Relaxed structures: R3m BaTiO3(11-20) on Pnma LaFeO3(100)

2 cells of BaTiO3(11-20) on 1 of LaFeO3(100), with [1-102] along [001]; the film is strained by −2.2% and −2.4% in the plane and +1.5% along its normal. The learned potential PET-MAD placed the film on the substrate, for up to three pairs of terminations. DFT then relaxed up to 6 Å on each side of the interface, with the rest of the substrate held and the rest of the film rigid, and the same atoms of each slab alone.

The interface (14 Ba, 14 Fe, 14 La, 84 O and 14 Ti atoms), relaxed in r2SCAN+rVV10:
140
Lattice="5.5332 0 0 0 7.8196 0 0 0 51.84" pbc="T T F"
O 3.826 0.021 6.64
O 2.05 3.878 6.583
Fe 0.411 3.865 7.531
O 5.289 5.624 7.53
O 0.181 1.993 7.575
La 2.92 5.769 7.609
Fe 5.365 0.057 7.652
La 2.816 1.887 7.693
O 1.488 7.561 8.527
O 4.061 3.632 9.042
O 1.283 4.092 9.172
O 4.355 0.176 9.286
La 0.024 5.834 10.224
O 2.352 1.876 10.3
Fe 2.776 0.005 10.422
La 5.479 2.037 10.443
Fe 2.728 3.854 10.396
O 3.069 5.876 10.355
O 1.2 7.496 11.548
O 1.254 4.212 11.691
O 3.972 0.311 11.921
O 3.972 3.599 11.921
O 0.413 1.955 13.047
La 2.731 5.865 12.959
Fe 0 0 13.125
Fe 0 3.91 13.125
O 5.12 5.865 13.202
La 2.802 1.955 13.29
O 1.561 4.221 14.328
O 1.561 7.508 14.328
O 4.328 0.311 14.693
O 4.328 3.599 14.693
La 0.035 5.865 15.731
O 2.353 1.955 15.819
Fe 2.767 0 15.896
Fe 2.767 3.91 15.896
O 3.18 5.865 15.974
La 5.498 1.955 16.062
O 1.206 4.221 17.1
O 1.206 7.508 17.1
O 3.972 0.311 17.465
O 3.972 3.599 17.465
La 2.731 5.865 18.503
O 0.413 1.955 18.591
Fe 0 0 18.668
Fe 0 3.91 18.668
O 5.12 5.865 18.746
La 2.802 1.955 18.834
O 1.561 4.221 19.872
O 1.561 7.508 19.872
O 4.325 0.309 20.215
O 4.326 3.601 20.216
La 0.053 5.865 21.318
O 2.359 1.955 21.365
Fe 2.783 3.924 21.424
Fe 2.783 7.806 21.425
O 3.196 5.865 21.535
La 5.504 1.956 21.564
O 1.279 4.204 22.688
O 1.281 7.527 22.689
O 4.016 0.333 22.933
O 4.013 3.579 22.935
O 0.346 1.956 24.095
La 2.772 5.864 24.123
O 5.176 5.866 24.069
Fe 5.516 3.93 24.168
Fe 5.516 7.8 24.168
La 2.762 1.954 24.263
O 1.506 4.054 25.499
O 1.505 7.679 25.5
O 4.125 0.101 25.617
O 4.127 3.812 25.618
O 2.692 1.958 26.906
Ba 0.005 1.954 26.981
Ti 2.766 3.922 26.977
Ba 0.008 5.864 26.966
O 2.846 5.867 26.957
Ti 2.766 7.803 26.976
O 4.166 0.024 28.422
O 1.393 3.927 28.389
O 4.165 3.892 28.423
O 1.394 7.809 28.389
Ba 2.759 1.949 29.828
O 0.026 1.964 29.825
Ti 5.502 3.894 29.824
O 0.008 5.874 29.818
Ba 2.762 5.859 29.833
Ti 5.502 7.805 29.824
O 4.18 0.01 31.242
O 4.18 3.916 31.242
O 1.414 0.005 31.262
O 1.414 3.92 31.262
Ba 5.529 1.943 32.679
O 2.79 1.981 32.69
Ti 2.725 3.863 32.671
O 2.79 5.89 32.69
Ba 5.529 5.853 32.679
Ti 2.725 7.772 32.671
O 1.43 0.02 34.116
O 4.201 0.018 34.135
O 1.43 3.929 34.116
O 4.201 3.928 34.135
Ba 2.762 1.943 35.547
Ti 5.491 3.863 35.539
Ba 2.762 5.853 35.547
Ti 5.491 7.772 35.539
O 0.024 1.981 35.557
O 0.024 5.89 35.557
O 1.435 0.018 37.003
O 4.197 0.02 36.984
O 1.435 3.928 37.003
O 4.197 3.929 36.984
Ba 5.529 1.943 38.415
O 2.79 1.981 38.425
Ti 2.725 3.863 38.407
O 2.79 5.89 38.425
Ba 5.529 5.853 38.415
Ti 2.725 7.772 38.407
O 1.43 0.02 39.852
O 4.201 0.018 39.871
O 1.43 3.929 39.852
O 4.201 3.928 39.871
O 0.042 1.981 41.298
Ba 2.763 1.95 41.252
Ti 5.455 3.881 41.298
O 0.042 5.891 41.298
Ba 2.763 5.86 41.252
Ti 5.455 7.791 41.298
O 1.442 0.013 42.667
O 1.442 3.923 42.667
O 4.274 0.017 42.756
O 4.274 3.927 42.756
Ti 2.571 0.006 44.074
Ti 2.571 3.916 44.074
O 2.937 1.971 44.186
O 2.937 5.88 44.186
Ba 0.006 1.963 44.289
Ba 0.006 5.873 44.289
O 1.376 0.011 45.347
O 1.376 3.921 45.347

The strained slab of R3m BaTiO3(11-20) alone (14 Ba, 42 O and 14 Ti atoms), relaxed in r2SCAN+rVV10:
70
Lattice="5.5332 0 0 0 7.8196 0 0 0 33.6" pbc="T T F"
O 1.37 0.001 7.014
O 1.369 3.911 7.014
Ba 0.015 1.954 8.072
Ba 0.015 5.864 8.072
O 2.937 1.957 8.175
O 2.937 5.866 8.175
Ti 2.576 0 8.272
Ti 2.576 3.909 8.272
O 4.281 0.003 9.592
O 4.281 3.913 9.592
O 1.453 0.002 9.691
O 1.453 3.912 9.691
Ba 2.773 1.948 11.085
O 0.048 1.963 11.052
Ti 5.46 3.892 11.052
O 0.048 5.873 11.052
Ba 2.773 5.858 11.085
Ti 5.46 7.801 11.052
O 1.437 0.007 12.522
O 4.188 0.006 12.459
O 1.437 3.917 12.522
O 4.188 3.916 12.459
Ba 5.531 1.941 13.926
O 2.793 1.979 13.937
Ti 2.727 3.861 13.918
O 2.793 5.889 13.937
Ba 5.531 5.851 13.926
Ti 2.727 7.771 13.918
O 1.433 0.018 15.363
O 4.204 0.017 15.382
O 1.433 3.928 15.363
O 4.204 3.926 15.382
Ba 2.764 1.941 16.794
O 0.026 1.979 16.805
Ti 5.494 3.861 16.786
O 0.026 5.889 16.805
Ba 2.764 5.851 16.794
Ti 5.494 7.771 16.786
O 4.199 0.018 18.231
O 4.199 3.928 18.231
O 1.437 0.017 18.25
O 1.437 3.926 18.25
Ba 5.531 1.941 19.663
O 2.793 1.979 19.673
Ti 2.727 3.861 19.654
O 2.793 5.889 19.673
Ba 5.531 5.851 19.663
Ti 2.727 7.771 19.654
O 1.433 0.018 21.099
O 4.204 0.017 21.118
O 1.433 3.928 21.099
O 4.204 3.926 21.118
Ba 2.765 1.948 22.499
O 0.044 1.979 22.545
Ti 5.457 3.88 22.545
O 0.044 5.889 22.545
Ba 2.765 5.858 22.499
Ti 5.457 7.789 22.545
O 1.444 0.011 23.914
O 1.444 3.921 23.914
O 4.277 0.015 24.003
O 4.277 3.925 24.003
Ti 2.574 0.005 25.322
Ti 2.574 3.914 25.322
O 2.939 1.969 25.434
O 2.939 5.879 25.434
Ba 0.009 1.961 25.536
Ba 0.009 5.871 25.536
O 1.378 0.01 26.595
O 1.378 3.92 26.595

The interface (14 Ba, 14 Fe, 14 La, 84 O and 14 Ti atoms), relaxed in r2SCAN+rVV10:
140
Lattice="5.5332 0 0 0 7.8196 0 0 0 51.84" pbc="T T F"
O 3.807 0.089 6.619
O 3.803 3.819 6.618
La 2.934 5.866 7.449
O 0.402 1.957 7.489
Fe 5.383 0.086 7.663
La 2.817 1.957 7.671
Fe 5.381 3.827 7.662
O 5.338 5.861 7.655
O 1.54 4.141 8.688
O 1.538 7.588 8.685
O 4.352 0.262 9.257
O 4.351 3.643 9.255
La 0.08 5.864 10.139
Fe 2.748 0.021 10.319
O 2.384 1.955 10.281
Fe 2.749 3.89 10.319
O 3.104 5.865 10.307
La 5.513 1.955 10.523
O 1.223 4.206 11.542
O 1.223 7.522 11.543
O 3.972 0.311 11.883
O 3.972 3.599 11.883
La 2.731 5.865 12.921
O 0.413 1.955 13.008
Fe 0 0 13.086
Fe 0 3.91 13.086
O 5.12 5.865 13.164
La 2.802 1.955 13.252
O 1.561 4.221 14.29
O 1.561 7.508 14.29
O 4.328 0.311 14.655
O 4.328 3.599 14.655
La 0.035 5.865 15.692
O 2.353 1.955 15.78
Fe 2.767 0 15.858
Fe 2.767 3.91 15.858
O 3.18 5.865 15.936
La 5.498 1.955 16.024
O 1.206 4.221 17.062
O 1.206 7.508 17.062
O 3.972 0.311 17.427
O 3.972 3.599 17.427
La 2.731 5.865 18.464
Fe 0 0 18.63
O 0.413 1.955 18.552
Fe 0 3.91 18.63
O 5.12 5.865 18.708
La 2.802 1.955 18.796
O 1.561 4.221 19.834
O 1.561 7.508 19.834
O 4.325 0.31 20.178
O 4.325 3.602 20.178
O 2.358 1.956 21.329
La 0.05 5.866 21.276
Fe 2.784 3.925 21.387
Fe 2.784 7.807 21.388
La 5.501 1.956 21.528
O 3.195 5.866 21.494
O 1.276 4.207 22.645
O 1.277 7.526 22.646
O 4.012 0.331 22.9
O 4.011 3.583 22.901
O 5.172 5.867 24.039
O 0.342 1.957 24.052
Fe 5.529 3.935 24.128
La 2.769 5.866 24.089
Fe 5.529 7.799 24.128
La 2.758 1.956 24.224
O 1.505 4.053 25.457
O 1.503 7.684 25.458
O 4.124 0.106 25.581
O 4.126 3.812 25.581
Ba 0.019 1.956 26.943
O 2.688 1.96 26.875
Ti 2.811 3.922 26.942
Ba 0.024 5.866 26.927
O 2.841 5.869 26.918
Ti 2.81 7.807 26.942
O 4.14 0.027 28.375
O 1.366 3.93 28.366
O 4.139 3.894 28.375
O 1.367 7.811 28.366
O 0.006 1.968 29.787
Ba 2.785 1.951 29.794
Ti 0.048 3.896 29.786
Ba 2.788 5.861 29.797
O 5.521 5.877 29.782
Ti 0.048 7.804 29.786
O 1.37 0.008 31.2
O 4.136 0.012 31.232
O 1.37 3.924 31.2
O 4.136 3.919 31.232
Ba 0.022 1.946 32.643
Ti 2.826 3.865 32.635
Ba 0.022 5.855 32.643
Ti 2.826 7.775 32.635
O 2.76 1.983 32.654
O 2.76 5.893 32.654
O 1.349 0.021 34.099
O 4.12 0.022 34.08
O 1.349 3.93 34.099
O 4.12 3.932 34.08
Ba 2.789 1.946 35.511
O 5.527 1.983 35.522
Ti 0.059 3.865 35.503
Ba 2.789 5.855 35.511
O 5.527 5.893 35.522
Ti 0.059 7.775 35.503
O 1.354 0.022 36.948
O 1.354 3.932 36.948
O 4.116 0.021 36.967
O 4.116 3.93 36.967
Ba 0.022 1.946 38.379
O 2.76 1.983 38.39
Ti 2.826 3.865 38.371
Ba 0.022 5.855 38.379
O 2.76 5.893 38.39
Ti 2.826 7.775 38.371
O 1.349 0.021 39.835
O 4.12 0.022 39.816
O 1.349 3.93 39.835
O 4.12 3.932 39.816
Ba 2.788 1.952 41.216
Ba 2.788 5.862 41.216
O 5.509 1.983 41.262
Ti 0.096 3.884 41.262
O 5.509 5.893 41.262
Ti 0.096 7.794 41.262
O 4.109 0.015 42.631
O 4.109 3.925 42.631
O 1.276 0.019 42.72
O 1.276 3.929 42.72
Ti 2.979 0.009 44.039
Ti 2.979 3.918 44.039
O 2.614 1.973 44.151
O 2.614 5.883 44.151
Ba 0.011 1.966 44.253
Ba 0.011 5.875 44.253
O 4.175 0.014 45.312
O 4.175 3.924 45.312
